Relaxed crystal structures

TiFe5Si4 (Immm), relaxed in PBE:
{"group": "Immm", "cell": {"a": 3.953, "b": 5.581, "c": 19.754}, "sites": [["Si", "2a", 0, 0, 0], ["Si", "2d", 0.5, 0, 0.5], ["Fe", "4h", 0, 0.2529, 0.5], ["Si", "4j", 0.5, 0, 0.0994], ["Si", "4i", 0, 0, 0.4026], ["Fe", "8l", 0, 0.2557, 0.0963], ["Ti", "4i", 0, 0, 0.1983], ["Si", "4j", 0.5, 0, 0.2986], ["Fe", "8l", 0, 0.2431, 0.3036]]}

Ti3Fe10Si7 (I4/mmm), relaxed in PBE:
{"group": "I4/mmm", "cell": {"a": 3.972, "c": 28.143}, "sites": [["Ti", "2a", 0, 0, 0], ["Si", "2b", 0, 0, 0.5], ["Fe", "8g", 0, 0.5, 0.0511], ["Ti", "4e", 0, 0, 0.3977], ["Si", "4e", 0, 0, 0.1012], ["Fe", "8g", 0, 0.5, 0.1543], ["Si", "4e", 0, 0, 0.2988], ["Si", "4e", 0, 0, 0.2015], ["Fe", "4d", 0, 0.5, 0.25]]}

FeSi (Pm-3m), relaxed in PBE:
{"group": "Pm-3m", "cell": {"a": 2.759}, "sites": [["Fe", "1a", 0, 0, 0], ["Si", "1b", 0.5, 0.5, 0.5]]}
